Relaxed surfaces of CuGa2AsSe2 (Cm)

Miller indices refer to the conventional cell with roughly a = 13.0 Å, b = 3.9 Å, c = 5.5 Å, beta = 115.2°. A slab's termination, or an adsorbate's site, needn't be the most stable one. Unless it was free, the lattice is the bulk crystal's, which may come from another functional.

A (51-2) slab (6 As, 6 Cu, 12 Ga and 12 Se atoms), relaxed in r2SCAN+rVV10 with the first 12 atoms held:
36
Lattice="6.8096 0 0 -0.006 9.6479 0 0 0 24.0995" pbc="T T F"
Cu 4.49 3.247 11.043
Ga 2.239 6.473 11.015
As 2.301 8.865 11.012
Se 6.773 2.423 11.068
Se 4.512 5.64 11.062
Ga 0.043 9.6 11.117
Ga 3.382 0.036 12.986
As 3.444 2.427 12.983
Se 1.101 5.634 13.039
Cu 5.627 6.457 13.014
Se 5.649 8.85 13.032
Ga 1.186 3.162 13.088
Se 2.341 8.877 6.673
As 0.122 2.51 6.908
Se 4.608 5.685 7.017
Ga 0.457 0.224 7.561
Cu 2.566 6.75 7.564
Ga 4.849 3.4 7.676
Cu 3.092 9.478 8.863
Ga 1.134 3.293 8.992
As 1.159 5.682 9.04
Se 3.359 2.292 9.123
Ga 5.683 6.387 9.082
Se 5.585 8.891 9.071
As 4.591 5.615 14.917
Se 6.771 2.332 15.01
Ga 4.483 3.209 15.035
Se 2.187 8.846 15.017
Ga 2.343 6.361 15.111
Cu 6.506 9.533 15.24
Cu 1.451 3.442 16.437
Ga 3.914 0.107 16.539
Ga 5.876 6.749 16.554
Se 3.468 2.401 17.082
Se 1.186 5.69 17.091
As 5.876 8.916 17.468

A (010) slab (6 As, 6 Cu, 12 Ga and 12 Se atoms), relaxed in r2SCAN+rVV10:
36
Lattice="5.5812 0 0 -0.0184 11.7922 0 0 0 23.977" pbc="T T F"
Se 1.327 5.88 6.731
As 1.533 9.839 6.664
Se 1.435 1.962 6.969
Ga 0.359 7.963 7.458
Cu 0.372 11.664 7.524
Ga 0.301 3.941 7.623
Cu 2.536 5.877 8.841
Ga 2.554 9.873 8.835
Ga 2.836 1.947 8.946
Se 4.074 7.799 9.041
Se 4.13 11.746 9.014
As 4.023 4.042 9.087
As 1.288 9.886 10.913
Se 1.312 1.933 10.963
Se 1.341 5.888 10.964
Ga 5.562 7.884 11.036
Cu 5.457 11.752 11.014
Ga 5.429 3.954 11.082
Ga 2.781 1.988 12.941
Ga 2.629 9.85 12.895
Cu 2.676 5.856 12.963
Se 4.093 7.829 13.014
Se 4.122 11.784 13.013
As 4.088 3.99 13.064
Se 1.293 1.902 14.936
As 1.223 9.938 14.89
Se 1.349 5.85 14.963
Ga 0.037 7.844 15.031
Ga 5.353 3.977 15.142
Cu 5.317 11.773 15.136
Ga 3.082 9.837 16.354
Ga 3.159 2.067 16.519
Cu 3.172 5.768 16.453
Se 4.216 7.858 17.009
Se 4.109 11.776 17.246
As 4.333 3.943 17.313

A (112) slab (6 As, 6 Cu, 12 Ga and 12 Se atoms), relaxed in r2SCAN+rVV10 with the first 12 atoms held:
36
Lattice="6.8172 0 0 0.0211 9.6478 0 0 0 24.104" pbc="T T F"
Se 6.783 2.404 11.031
Ga 2.29 3.238 11.011
Cu 4.535 6.444 11.007
Se 4.536 8.836 11.037
As 2.33 5.629 11.065
Ga 6.798 9.581 11.128
Cu 3.378 0.008 12.976
Se 3.379 2.401 13.006
Se 5.647 5.616 13
Ga 1.154 6.45 12.98
As 1.194 8.841 13.033
Ga 5.641 3.145 13.097
Se 6.747 2.431 6.715
As 4.384 8.951 6.76
Se 2.176 5.669 7.09
Cu 6.343 0.262 7.531
Ga 1.87 3.264 7.615
Ga 4.327 6.788 7.635
Cu 5.817 3.044 8.833
Ga 3.529 9.639 8.899
Se 1.092 8.895 9.05
As 3.523 2.409 9.088
Se 5.683 5.492 9.106
Ga 1.089 6.433 9.167
Se 4.528 8.784 14.913
Ga 6.807 0.014 14.97
As 0.093 2.422 15.013
Se 2.224 5.568 15.008
Cu 2.351 3.139 15.097
Ga 4.544 6.256 15.215
Ga 3.029 0.294 16.382
Cu 0.7 6.589 16.493
Ga 5.444 3.522 16.554
Se 1.053 8.89 17.049
Se 3.371 2.451 17.213
As 5.511 5.761 17.334

A (100) slab (6 As, 6 Cu, 12 Ga and 12 Se atoms), relaxed in r2SCAN+rVV10 with the first 16 atoms held:
36
Lattice="3.9348 0 0 0 11.1625 0 0 0 31.8395" pbc="T T F"
Se 0 1.386 12.977
Cu 1.967 2.747 12.966
Se 0 6.967 12.977
Cu 1.967 8.328 12.966
Se 1.967 4.174 14.93
Se 1.967 9.755 14.93
Ga 0 0.091 14.978
Ga 0 5.672 14.978
Ga 1.967 2.724 16.929
Ga 1.967 8.305 16.929
As 0 1.364 16.985
As 0 6.945 16.985
Se 1.967 4.167 18.873
Cu 0 5.528 18.862
Se 1.967 9.748 18.873
Cu 0 11.11 18.862
Se 1.967 9.585 6.856
Cu 0 10.595 7.503
Se 0 1.326 8.919
Se 0 6.905 8.879
Ga 1.967 8.46 8.919
Ga 1.967 2.636 9.52
Ga 0 5.648 10.928
As 1.967 9.639 11.039
Ga 0 10.99 11.075
As 1.967 4.279 11.181
Se 0 7.087 20.695
Se 0 1.25 20.884
Ga 1.967 2.74 20.876
Ga 1.967 8.619 21.006
Ga 0 5.273 22.222
As 1.967 4.121 22.925
Ga 0 10.992 23.118
As 1.967 9.563 23.158
Cu 1.967 2.277 24.344
Se 0 1.273 24.996

A (51-2) slab (9 As, 9 Cu, 18 Ga and 18 Se atoms), relaxed in r2SCAN+rVV10 with the first 18 atoms held:
54
Lattice="6.8096 0 0 -0.006 9.6479 0 0 0 30.0123" pbc="T T F"
Ga 3.382 0.036 12.986
As 3.444 2.427 12.983
Se 1.101 5.634 13.039
Cu 5.627 6.457 13.014
Se 5.649 8.85 13.032
Ga 1.186 3.162 13.088
Cu 6.77 0.02 14.985
Se 6.792 2.412 15.003
Ga 4.519 3.246 14.957
As 4.581 5.637 14.954
Se 2.238 8.844 15.01
Ga 2.323 6.372 15.059
Ga 5.656 6.456 16.928
As 5.718 8.848 16.925
Se 3.38 2.406 16.981
Cu 1.097 3.23 16.956
Se 1.119 5.623 16.974
Ga 3.46 9.583 17.03
Se 2.336 8.864 6.628
As 0.124 2.496 6.871
Se 4.626 5.675 7.012
Ga 0.458 0.209 7.531
Cu 2.586 6.753 7.549
Ga 4.863 3.39 7.662
Cu 3.101 9.45 8.815
Ga 1.151 3.292 8.941
As 1.187 5.678 9.029
Se 5.586 8.876 9.039
Se 3.36 2.266 9.085
Ga 5.708 6.377 9.072
Se 6.787 2.438 11.016
Cu 4.482 3.208 11.001
Ga 2.265 6.446 11.019
As 2.308 8.855 10.967
Se 4.552 5.608 11.057
Ga 0.029 9.599 11.096
Ga 6.777 0.041 18.911
As 0.081 2.443 18.909
Cu 2.26 6.462 18.902
Ga 4.606 3.125 19.045
Se 4.526 5.621 18.983
Se 2.265 8.85 19.011
As 1.219 5.624 20.822
Se 3.381 2.321 20.968
Ga 1.099 3.219 20.975
Ga 5.779 6.368 21.042
Se 5.607 8.852 20.965
Cu 3.122 9.523 21.213
Cu 4.881 3.445 22.374
Ga 0.53 0.106 22.48
Ga 2.492 6.747 22.483
Se 0.088 2.404 23.019
Se 4.617 5.693 23.02
As 2.476 8.898 23.435
